Relaxed point defects in Ag2HgSiTe2Se2 (C2)

Each is one defect in a periodic cell, named by the atoms that it adds and removes. Nearby atoms may have rearranged, and its site needn't be the most stable one. Unless it was free, the lattice is the bulk crystal's, which may come from another functional.

Bi in place of one Te atom (Ag12BiHg6Se12Si6Te11, charge -1), loosely relaxed in r2SCAN+rVV10:
48
Lattice="-4.0978 9.0846 -5.4803 4.0978 9.0846 5.4803 5.1808 0 -10.8775" pbc="T T T"
Se 1.555 10.517 -14.549
Ag 2.867 11.585 -12.598
Ag 2.607 5.836 -12.526
Te 0.777 7.919 -11.893
Hg 5.093 9.722 -10.93
Hg 5.044 15.656 -10.875
Hg 5.131 3.588 -10.849
Te 2.9 4.951 -9.935
Te 2.824 10.971 -9.897
Ag 0.889 8.887 -9.318
Se 5.658 7.703 -9.042
Se -1.097 10.604 -8.989
Se 5.666 13.578 -8.992
Si 3.83 0.368 -8.18
Si 3.946 6.472 -8.125
Si 3.867 12.481 -8.123
Se 2.052 7.577 -7.404
Se 2.1 13.633 -7.276
Ag 0.02 11.936 -7.071
Ag 0.086 5.82 -6.968
Ag 6.753 8.756 -6.937
Bi 5.23 4.821 -6.501
Te -1.927 7.796 -6.431
Te 4.874 10.903 -6.384
Hg 2.605 9.543 -5.501
Hg 2.65 15.705 -5.373
Hg 2.885 3.951 -5.329
Te 0.376 10.908 -4.525
Te 0.369 4.822 -4.434
Te 6.898 7.811 -4.372
Ag 4.97 5.628 -3.851
Ag -1.527 8.857 -3.932
Ag 5.219 11.88 -3.838
Se 3.086 7.536 -3.491
Se 3.169 13.616 -3.507
Si 1.354 12.473 -2.755
Si 1.257 0.345 -2.687
Si 1.252 6.442 -2.695
Se -0.489 13.562 -1.969
Se -0.549 7.591 -1.905
Se 6.231 10.649 -1.815
Ag 4.254 8.907 -1.611
Te 2.257 10.897 -0.97
Te 2.223 4.892 -0.907
Te 4.429 7.89 0.975
Ag 2.542 11.862 1.596
Ag 2.474 5.936 1.66
Se 3.537 10.551 3.594

Bi in place of one Te atom (Ag12BiHg6Se12Si6Te11, charge +1), loosely relaxed in r2SCAN+rVV10:
48
Lattice="-4.0978 9.0846 -5.4803 4.0978 9.0846 5.4803 5.1808 0 -10.8775" pbc="T T T"
Se 1.473 10.775 -14.374
Ag 2.645 5.789 -12.474
Ag 2.727 11.768 -12.397
Te 0.791 7.888 -11.875
Te 2.941 4.819 -9.918
Te 2.938 10.837 -9.874
Ag 0.924 8.838 -9.288
Se 5.688 7.592 -9.001
Se -1.046 10.561 -9.008
Se 5.723 13.591 -8.997
Si 3.951 6.374 -8.155
Si 3.933 12.47 -8.178
Si 3.863 0.389 -8.094
Se 2.066 7.474 -7.412
Se 2.104 13.549 -7.332
Ag 0.004 11.879 -7.063
Ag -0.101 5.892 -6.975
Ag 6.676 8.867 -7.004
Te 4.853 10.948 -6.365
Te -1.859 7.98 -6.319
Bi 5.152 4.988 -6.114
Hg 2.499 9.623 -5.728
Hg 2.793 3.645 -5.435
Hg 2.635 15.67 -5.42
Te 0.376 4.757 -4.527
Te 7.073 7.914 -4.467
Te 0.339 10.887 -4.53
Ag 5.16 11.88 -3.777
Ag -1.734 9.082 -3.733
Se 3.029 7.595 -3.647
Se 3.138 13.611 -3.517
Ag 5.133 6.172 -3.417
Si 1.266 6.389 -2.801
Si 1.339 12.434 -2.777
Si 1.27 0.341 -2.72
Se -0.545 7.533 -1.999
Se -0.499 13.541 -1.95
Se 6.139 10.551 -1.807
Ag 4.156 8.752 -1.631
Te 2.282 4.921 -0.988
Te 2.274 10.856 -0.998
Hg -0.05 3.641 -0.238
Hg -0.005 9.561 -0.105
Hg 0.015 15.584 -0.047
Te 4.438 7.835 0.993
Ag 2.546 11.853 1.547
Ag 2.482 5.85 1.644
Se 3.548 10.559 3.551

Bi in place of one Te atom (Ag12BiHg6Se12Si6Te11, atomic moments summing to 0.7 μB), relaxed in r2SCAN+rVV10:
48
Lattice="-4.0978 9.0846 -5.4803 4.0978 9.0846 5.4803 5.1808 0 -10.8775" pbc="T T T"
Se 1.516 10.698 -14.423
Ag 2.63 5.775 -12.486
Ag 2.725 11.765 -12.429
Te 0.787 7.891 -11.904
Te 2.921 4.851 -9.911
Te 2.92 10.842 -9.878
Ag 0.901 8.84 -9.323
Se 5.687 7.612 -9.029
Se -1.062 10.574 -9.016
Se 5.699 13.578 -8.999
Si 3.93 6.427 -8.163
Si 3.908 12.455 -8.166
Si 3.861 0.394 -8.133
Se 2.046 7.522 -7.415
Se 2.11 13.561 -7.299
Ag 0.001 11.896 -7.078
Ag -0.038 5.863 -6.957
Ag 6.688 8.837 -6.995
Te -1.863 7.929 -6.366
Te 4.862 10.928 -6.364
Bi 5.17 5.004 -6.252
Hg 2.52 9.608 -5.653
Hg 2.82 3.735 -5.425
Hg 2.649 15.681 -5.405
Te 0.367 4.767 -4.486
Te 0.333 10.912 -4.527
Te 7.028 7.889 -4.44
Ag -1.655 8.998 -3.8
Ag 5.164 11.872 -3.783
Se 3.018 7.601 -3.59
Ag 5.087 6.045 -3.508
Se 3.145 13.617 -3.509
Si 1.248 6.41 -2.773
Si 1.339 12.456 -2.762
Si 1.269 0.346 -2.709
Se -0.558 7.537 -1.953
Se -0.495 13.557 -1.946
Se 6.172 10.572 -1.803
Ag 4.206 8.764 -1.596
Te 2.264 4.909 -0.977
Te 2.281 10.87 -1.006
Hg -0.045 3.614 -0.146
Hg 0 9.602 -0.079
Hg -0.014 15.613 -0.03
Te 4.44 7.838 1.003
Ag 2.482 5.846 1.634
Ag 2.535 11.842 1.552
Se 3.544 10.558 3.56

Cr in place of one Si atom (Ag12CrHg6Se12Si5Te12, charge +2, atomic moments summing to 1.8 μB), loosely relaxed in r2SCAN+rVV10:
48
Lattice="-4.0978 9.0846 -5.4803 4.0978 9.0846 5.4803 5.1808 0 -10.8775" pbc="T T T"
Se 1.583 10.622 -14.459
Ag 2.684 11.926 -12.541
Ag 2.578 5.832 -12.424
Te 0.767 7.881 -11.787
Hg 5.122 9.489 -10.913
Hg 5.138 15.579 -10.925
Te 2.913 10.926 -9.969
Te 2.92 4.807 -9.925
Ag 1.048 8.93 -9.25
Se 5.689 7.523 -8.952
Se -0.995 10.56 -8.973
Se 5.68 13.628 -8.932
Cr 3.893 0.319 -8.153
Si 3.888 6.372 -8.158
Si 3.888 12.439 -8.158
Se 2.087 7.522 -7.364
Se 2.097 13.629 -7.385
Ag 6.728 8.929 -7.063
Ag 0.074 11.976 -7.113
Ag -0.01 5.939 -6.985
Te 4.857 4.808 -6.39
Te -1.875 7.916 -6.328
Te 4.859 10.925 -6.346
Hg 2.595 3.517 -5.435
Hg 2.651 9.488 -5.402
Hg 2.639 15.578 -5.389
Te 0.401 10.942 -4.569
Te 0.352 4.835 -4.497
Te 7.014 7.886 -4.524
Ag 5.2 5.837 -3.892
Ag -1.508 9.06 -3.807
Ag 5.096 11.922 -3.773
Se 3.145 7.511 -3.474
Se 3.12 13.623 -3.443
Si 1.298 0.313 -2.718
Si 1.297 6.395 -2.72
Si 1.298 12.451 -2.72
Se -0.55 7.51 -1.964
Se -0.522 13.626 -1.997
Se 6.196 10.619 -1.855
Ag 4.102 9.061 -1.63
Te 2.242 4.835 -0.944
Te 2.191 10.943 -0.87
Hg 0 3.517 -0.005
Te 4.471 7.917 0.89
Ag 2.604 5.939 1.544
Ag 2.523 11.976 1.674
Se 3.59 10.559 3.535

Cr in place of one Si atom (Ag12CrHg6Se12Si5Te12, atomic moments summing to 1.9 μB), loosely relaxed in r2SCAN+rVV10:
48
Lattice="-4.0978 9.0846 -5.4803 4.0978 9.0846 5.4803 5.1808 0 -10.8775" pbc="T T T"
Se 1.667 10.618 -14.451
Ag 2.653 11.918 -12.467
Ag 2.609 5.836 -12.44
Te 0.775 7.871 -11.843
Hg 5.093 9.523 -10.9
Hg 5.119 15.625 -10.943
Te 2.953 4.813 -9.937
Te 2.882 10.913 -9.911
Ag 1.007 8.842 -9.302
Se 5.68 7.538 -8.958
Se -0.984 10.579 -8.978
Se 5.671 13.638 -8.952
Cr 3.891 0.396 -8.155
Si 3.888 6.381 -8.158
Si 3.888 12.468 -8.158
Se 2.096 7.537 -7.358
Se 2.106 13.638 -7.363
Ag 0.074 11.977 -7.088
Ag 0.013 5.919 -7.01
Ag 6.771 8.841 -7.012
Te 4.823 4.815 -6.378
Te -1.878 7.904 -6.397
Te 4.893 10.912 -6.406
Hg 2.54 3.469 -5.482
Hg 2.683 9.522 -5.416
Hg 2.659 15.626 -5.372
Te 0.42 10.941 -4.556
Te 0.348 4.858 -4.496
Te 7.005 7.872 -4.469
Ag 5.167 5.837 -3.875
Ag -1.451 8.998 -3.899
Ag 5.125 11.914 -3.848
Se 3.135 7.539 -3.472
Se 3.122 13.613 -3.471
Si 1.298 0.367 -2.718
Si 1.298 6.407 -2.72
Si 1.298 12.468 -2.72
Se -0.539 7.537 -1.966
Se -0.526 13.615 -1.969
Se 6.11 10.615 -1.864
Ag 4.045 8.996 -1.536
Te 2.247 4.857 -0.945
Te 2.175 10.942 -0.883
Hg 0.055 3.47 0.044
Te 4.475 7.901 0.961
Ag 2.579 5.918 1.569
Ag 2.523 11.978 1.65
Se 3.58 10.579 3.541

Cr in place of one Si atom (Ag12CrHg6Se12Si5Te12, charge -2, atomic moments summing to 3.3 μB), loosely relaxed in r2SCAN+rVV10:
48
Lattice="-4.0978 9.0846 -5.4803 4.0978 9.0846 5.4803 5.1808 0 -10.8775" pbc="T T T"
Se 1.946 10.543 -14.502
Ag 2.506 5.87 -12.388
Ag 2.678 11.868 -12.447
Te 0.831 8.045 -11.83
Hg 5.016 15.799 -10.954
Hg 4.929 9.583 -10.947
Te 2.985 4.761 -9.931
Te 2.791 10.974 -9.83
Ag 0.986 8.759 -9.238
Se 5.628 7.542 -9.021
Se -0.988 10.584 -8.983
Se 5.653 13.717 -8.989
Cr 3.89 0.705 -8.154
Si 3.888 6.353 -8.158
Si 3.888 12.554 -8.158
Se 2.149 7.542 -7.294
Se 2.123 13.716 -7.328
Ag 6.791 8.759 -7.078
Ag 0.112 11.982 -7.088
Ag 0.096 5.865 -7.043
Te -1.871 7.828 -6.484
Te 4.983 10.973 -6.486
Te 4.789 4.761 -6.386
Hg 2.441 3.372 -5.634
Hg 2.848 9.582 -5.368
Hg 2.761 15.797 -5.362
Te 0.511 10.897 -4.57
Te 0.336 4.848 -4.499
Te 6.946 8.047 -4.483
Ag -1.275 8.822 -4.01
Ag 5.268 5.87 -3.928
Ag 5.1 11.866 -3.868
Se 3.13 7.491 -3.492
Se 3.111 13.609 -3.491
Si 1.299 0.375 -2.719
Si 1.298 6.376 -2.719
Si 1.298 12.465 -2.719
Se -0.535 7.49 -1.945
Se -0.513 13.609 -1.947
Se 5.831 10.541 -1.813
Ag 3.869 8.822 -1.426
Te 2.26 4.848 -0.94
Te 2.085 10.898 -0.868
Hg 0.154 3.372 0.195
Te 4.468 7.827 1.047
Ag 2.5 5.865 1.605
Ag 2.484 11.983 1.651
Se 3.585 10.584 3.544

Cr in place of one Si atom (Ag12CrHg6Se12Si5Te12, charge -1, atomic moments summing to 2.6 μB), loosely relaxed in r2SCAN+rVV10:
48
Lattice="-4.0978 9.0846 -5.4803 4.0978 9.0846 5.4803 5.1808 0 -10.8775" pbc="T T T"
Se 1.743 10.584 -14.357
Ag 2.578 5.844 -12.394
Ag 2.726 11.945 -12.437
Te 0.89 7.96 -11.706
Hg 5.028 9.55 -10.945
Hg 5.071 15.726 -10.885
Hg 5.292 3.373 -10.709
Te 2.975 4.765 -9.922
Te 2.862 10.948 -9.874
Se 5.635 7.504 -9.051
Ag 1.053 8.859 -9.14
Se -0.99 10.579 -8.986
Se 5.673 13.685 -8.956
Cr 3.892 0.33 -8.152
Si 3.888 6.348 -8.158
Si 3.888 12.521 -8.158
Se 2.104 13.685 -7.361
Se 2.141 7.504 -7.264
Ag 6.723 8.859 -7.173
Ag 0.081 11.979 -7.089
Ag 0.019 5.9 -7.028
Te 4.801 4.765 -6.395
Te -1.882 7.883 -6.421
Te 4.912 10.948 -6.441
Hg 2.484 3.372 -5.607
Hg 2.747 9.55 -5.37
Hg 2.705 15.725 -5.43
Te 6.89 7.964 -4.603
Te 0.445 10.928 -4.556
Te 0.361 4.835 -4.51
Ag 5.199 5.845 -3.923
Ag -1.426 8.959 -3.928
Ag 5.05 11.944 -3.878
Se 3.135 7.51 -3.459
Se 3.085 13.646 -3.501
Si 1.298 0.367 -2.72
Si 1.298 6.376 -2.719
Si 1.297 12.475 -2.719
Se -0.54 7.51 -1.979
Se 6.036 10.583 -1.959
Se -0.49 13.646 -1.937
Ag 4.022 8.96 -1.511
Te 2.236 4.834 -0.928
Te 2.15 10.928 -0.883
Te 4.477 7.883 0.982
Ag 2.576 5.899 1.589
Ag 2.516 11.979 1.649
Se 3.586 10.579 3.547

Cr in place of one Si atom (Ag12CrHg6Se12Si5Te12, charge +1, atomic moments summing to 1.1 μB), loosely relaxed in r2SCAN+rVV10:
48
Lattice="-4.0978 9.0846 -5.4803 4.0978 9.0846 5.4803 5.1808 0 -10.8775" pbc="T T T"
Se 1.602 10.627 -14.452
Ag 2.647 11.891 -12.471
Ag 2.603 5.847 -12.44
Te 0.761 7.875 -11.802
Hg 5.111 9.518 -10.896
Te 2.929 4.814 -9.938
Te 2.906 10.916 -9.913
Ag 1.009 8.895 -9.261
Se -0.993 10.577 -8.98
Se 5.682 7.526 -8.948
Se 5.685 13.641 -8.947
Cr 3.891 0.337 -8.156
Si 3.888 6.368 -8.158
Si 3.888 12.479 -8.158
Se 2.094 7.525 -7.367
Se 2.092 13.641 -7.368
Ag 6.768 8.895 -7.053
Ag 0.071 11.963 -7.089
Ag 0 5.942 -6.992
Te 4.847 4.814 -6.377
Te -1.879 7.922 -6.352
Te 4.869 10.916 -6.404
Hg 2.575 3.507 -5.448
Hg 2.665 9.518 -5.419
Hg 2.645 15.575 -5.353
Te 0.41 10.935 -4.55
Te 0.347 4.844 -4.499
Te 7.017 7.877 -4.511
Ag 5.173 5.849 -3.874
Ag -1.495 9.035 -3.835
Ag 5.131 11.889 -3.845
Se 3.131 7.527 -3.477
Se 3.138 13.602 -3.447
Si 1.298 0.338 -2.719
Si 1.298 6.394 -2.72
Si 1.298 12.466 -2.719
Se -0.536 7.525 -1.96
Se -0.542 13.604 -1.992
Se 6.177 10.627 -1.864
Ag 4.093 9.035 -1.602
Te 2.248 4.845 -0.94
Te 2.187 10.935 -0.888
Hg -0.049 15.574 -0.084
Hg 0.021 3.508 0.01
Te 4.472 7.921 0.915
Ag 2.594 5.942 1.553
Ag 2.524 11.961 1.65
Se 3.589 10.577 3.542
